Relaxed structures from a DFT study of the aqueous cleavage of the Si-O bond of Si(OH)3-OH by HF with H3PO4; 3 further explicit waters, its parts already together

They can include metastable forms and fragments. Learned potentials proposed many of the starting structures.

The reactants' complex (1 F, 14 H, 11 O, 1 P and 1 Si atoms, singlet), relaxed in B3LYP-D4 in a continuum of water:
28
pbc="F F F"
O 1.154 3.585 -1.04
Si 0.316 2.225 -0.702
O -1.043 2.561 0.17
O 1.271 1.294 0.247
O -0.141 1.492 -2.071
F 3.197 -0.034 -0.801
O -1.265 -1.434 0.625
P -0.145 -1.623 1.708
O -0.823 -2.078 3.066
O 0.364 -0.213 2.146
O 0.882 -2.576 1.213
O 1.984 -2.017 -1.144
O -0.423 -1.179 -2.022
O -2.825 0.551 0.786
H 0.789 4.233 -1.661
H -0.97 3.158 0.931
H 2.067 0.833 -0.153
H -0.285 0.509 -2.091
H 2.625 -1.01 -0.978
H -1.92 -0.637 0.748
H -1.104 -3.009 3.092
H 0.721 0.381 1.405
H 1.635 -2.29 -0.246
H 1.161 -1.757 -1.638
H -0.854 -1.372 -1.16
H -0.956 -1.62 -2.702
H -2.244 1.326 0.593
H -3.168 0.7 1.681

The products' complex (1 F, 14 H, 11 O, 1 P and 1 Si atoms, singlet), relaxed in B3LYP-D4 in a continuum of water:
28
pbc="F F F"
O -0.462 1.05 -2.937
Si 0.568 1.445 -1.753
O -0.242 2.166 -0.542
O 1.491 0.203 -1.237
O -2.004 -0.987 -2.048
F 1.604 2.487 -2.399
O -0.678 -3.381 1.585
P -0.2 -1.94 1.132
O 1.124 -1.848 1.953
O -1.211 -0.911 1.716
O -0.017 -1.812 -0.348
O -2.483 0.621 0.165
O 2.574 0.205 1.306
O 0.836 2.289 1.861
H -1.092 0.306 -2.747
H 0.186 2.256 0.364
H 0.986 -0.606 -0.942
H -1.814 1.302 -0.074
H 1.553 1.616 1.807
H -1.561 -3.638 1.267
H 1.727 -1.058 1.734
H -2.581 0.088 -0.655
H -2.462 -1.639 -2.599
H -1.354 -1.484 -1.495
H 3.533 0.161 1.444
H 2.428 0.265 0.333
H 1.285 3.128 2.048
H -1.732 -0.286 1.059

An intermediate (1 F, 14 H, 11 O, 1 P and 1 Si atoms, singlet), relaxed in B3LYP-D4 in a continuum of water:
28
pbc="F F F"
O 0.572 -2.027 1.208
Si 0.135 -0.795 2.293
O -1.342 -0.51 1.384
O -0.748 -1.205 3.653
O 0.589 0.794 1.958
F 1.626 -1.042 3.152
O -0.625 1.893 -2.13
P -1.825 0.981 -1.688
O -3.061 1.556 -2.492
O -2.077 1.226 -0.179
O -1.673 -0.457 -2.06
O 1.369 1.7 -0.485
O 0.33 -1.875 -1.337
O 2.37 -0.431 -1.875
H 1.409 -2.467 1.42
H -1.953 -1.259 1.342
H -0.199 -1.474 4.404
H 1.395 1.05 2.43
H 2.122 0.403 -1.406
H 0.169 1.87 -1.494
H -3.252 2.502 -2.359
H -1.732 0.466 0.509
H 1.877 2.506 -0.308
H 1.044 1.376 0.397
H -0.491 -1.321 -1.598
H 0.369 -1.945 -0.314
H 2.443 -0.192 -2.813
H 1.157 -1.324 -1.611

An intermediate (1 F, 14 H, 11 O, 1 P and 1 Si atoms, singlet), relaxed in B3LYP-D4 in a continuum of water:
28
pbc="F F F"
O 1.246 0.243 -3.177
Si 1.472 0.32 -1.534
O 0.605 1.426 -0.618
O 2.382 -0.823 -0.715
O 0.003 -0.835 -1.413
F 2.815 1.346 -1.639
O -2.17 0.156 1.948
P -0.914 -0.751 2.164
O -1.277 -1.597 3.456
O 0.232 0.179 2.656
O -0.562 -1.605 0.995
O -2.037 1.59 -0.195
O 2.636 -0.294 1.978
O -2.245 0.024 -2.451
H 1.863 0.788 -3.686
H 1.079 2.252 -0.44
H 1.994 -1.708 -0.648
H -2.322 2.511 -0.095
H -2.956 -0.635 -2.42
H -2.153 0.741 1.11
H -1.967 -2.271 3.326
H -1.055 1.614 -0.36
H -0.849 -0.553 -1.875
H -0.249 -1.117 -0.476
H 3.01 -1.076 2.414
H 2.639 -0.502 1.012
H -2.423 0.639 -1.703
H 1.201 -0.061 2.387
